Relaxed structures: I41/amd Sn(101) on P63/mmc Ti2AlN(10-10)

4 cells of Sn(101) on 2 of Ti2AlN(10-10), with [010] along [1-210]; the film is strained by +2.3% and +1.9% in the plane and −1.8% along its normal. The learned potential PET-MAD placed the film on the substrate, for up to three pairs of terminations. DFT then relaxed up to 6 Å on each side of the interface, with the rest of the substrate held and the rest of the film rigid, and the same atoms of each slab alone.

The interface (Al20N20Sn40Ti40), relaxed in r2SCAN+rVV10:
120
Lattice="5.9503 0 0 0 13.6051 0 0 0 40.32" pbc="T T F"
Al 0.002 10.201 7.321
Al 2.977 10.201 7.321
Ti 1.49 7.944 8.052
Ti 4.465 7.944 8.052
Ti 1.492 12.457 8.056
Ti 4.468 12.457 8.056
N 0.001 0.047 8.679
N 2.977 0.047 8.679
N 0.003 6.752 8.68
N 2.978 6.752 8.68
Ti 1.489 1.142 9.594
Ti 4.464 1.142 9.594
Ti 1.491 5.659 9.594
Ti 4.466 5.659 9.594
Al 1.489 10.204 9.701
Al 4.464 10.204 9.701
Al 0.003 3.402 10.479
Al 2.978 3.402 10.479
Ti 0.001 7.959 10.48
Ti 2.976 7.959 10.48
Ti 0 12.447 10.481
Ti 2.975 12.447 10.481
N 1.488 0.016 11.322
N 4.463 0.016 11.322
N 1.488 6.785 11.322
N 4.463 6.785 11.322
Ti 0.001 1.163 12.188
Ti 2.976 1.163 12.188
Ti 0.001 5.64 12.187
Ti 2.976 5.64 12.187
Al 0 10.204 12.188
Al 2.975 10.204 12.188
Al 1.488 3.401 13.03
Al 4.463 3.401 13.03
Ti 1.488 7.973 13.03
Ti 4.463 7.973 13.03
Ti 1.488 12.435 13.03
Ti 4.463 12.435 13.03
N 0 0 13.889
N 2.975 0 13.889
N 0 6.803 13.889
N 2.975 6.803 13.889
Ti 1.488 1.167 14.747
Ti 4.462 1.167 14.747
Al 1.477 10.206 14.722
Al 4.473 10.206 14.722
Ti 1.487 5.645 14.763
Ti 4.463 5.645 14.763
Al 0 3.407 15.559
Al 2.975 3.406 15.57
Ti 0 7.978 15.595
Ti 2.975 7.959 15.589
Ti 0 12.434 15.592
Ti 2.975 12.452 15.589
N 1.489 6.828 16.486
N 4.461 6.828 16.486
N 1.487 13.585 16.472
N 4.462 13.585 16.472
Al 2.975 10.196 17.121
Ti 0 1.164 17.294
Ti 2.975 1.193 17.319
Ti 0 5.645 17.328
Ti 2.975 5.627 17.336
Al 0 10.209 17.27
Al 1.459 3.411 18.017
Al 4.491 3.411 18.017
Ti 1.512 7.968 18.211
Ti 4.439 7.968 18.212
Ti 1.506 12.438 18.219
Ti 4.442 12.438 18.219
N 2.974 0 19.032
N 2.975 6.84 19.045
N 0 6.879 19.035
N 5.95 13.6 18.984
Sn 2.974 10.326 19.838
Ti 1.475 1.069 19.856
Ti 4.474 1.069 19.856
Ti 1.472 5.755 19.893
Ti 4.478 5.755 19.894
Al 2.974 3.373 20.249
Al 5.949 3.35 20.365
Sn 5.948 11.12 20.507
Sn 5.934 8.436 21.773
Sn 5.949 0.166 22.171
Sn 2.959 8.469 22.218
Sn 2.974 1.315 22.326
Sn 2.972 5.294 22.282
Sn 5.947 5.313 22.446
Sn 5.933 10.03 24.415
Sn 5.942 3.249 24.623
Sn 2.967 3.265 24.582
Sn 2.958 10.241 24.742
Sn 2.967 13.216 24.816
Sn 2.968 6.523 24.899
Sn 5.942 0.283 25.045
Sn 5.943 7.07 24.962
Sn 2.969 1.573 27.184
Sn 5.944 4.974 27.184
Sn 2.969 8.376 27.184
Sn 5.944 11.777 27.184
Sn 5.942 1.973 27.831
Sn 2.966 5.374 27.831
Sn 5.942 8.776 27.831
Sn 2.966 12.177 27.831
Sn 2.969 3.221 30.078
Sn 5.944 6.623 30.078
Sn 2.969 10.024 30.078
Sn 5.944 13.425 30.078
Sn 2.968 0.149 30.501
Sn 5.943 3.55 30.501
Sn 2.968 6.952 30.501
Sn 5.943 10.353 30.501
Sn 5.945 1.436 32.722
Sn 2.97 4.837 32.722
Sn 5.945 8.238 32.722
Sn 2.97 11.639 32.722
Sn 2.969 1.892 33.032
Sn 5.944 5.293 33.032
Sn 2.969 8.694 33.032
Sn 5.944 12.095 33.032

The strained slab of I41/amd Sn(101) alone (Sn40), relaxed in r2SCAN+rVV10:
40
Lattice="5.9503 0 0 0 13.6051 0 0 0 25.6" pbc="T T F"
Sn 5.941 1.517 7.377
Sn 2.966 4.918 7.377
Sn 5.939 8.32 7.373
Sn 2.963 11.723 7.375
Sn 2.966 1.967 7.56
Sn 5.941 5.372 7.564
Sn 2.963 8.774 7.567
Sn 5.938 12.172 7.564
Sn 5.943 3.348 9.824
Sn 2.966 6.748 9.824
Sn 5.94 10.149 9.823
Sn 2.966 13.554 9.824
Sn 5.942 0.217 10.257
Sn 2.968 3.616 10.254
Sn 5.942 7.018 10.255
Sn 2.965 10.422 10.257
Sn 2.971 1.478 12.475
Sn 5.946 4.879 12.475
Sn 2.971 8.281 12.475
Sn 5.946 11.682 12.475
Sn 5.944 1.878 13.123
Sn 2.969 5.279 13.123
Sn 5.944 8.681 13.123
Sn 2.969 12.082 13.123
Sn 2.971 3.127 15.369
Sn 5.946 6.528 15.369
Sn 2.971 9.929 15.369
Sn 5.946 13.33 15.369
Sn 2.97 0.054 15.793
Sn 5.945 3.455 15.793
Sn 2.97 6.857 15.793
Sn 5.945 10.258 15.793
Sn 5.947 1.341 18.013
Sn 2.972 4.742 18.013
Sn 5.947 8.143 18.013
Sn 2.972 11.545 18.013
Sn 2.971 1.797 18.323
Sn 5.946 5.198 18.323
Sn 2.971 8.599 18.323
Sn 5.946 12 18.323
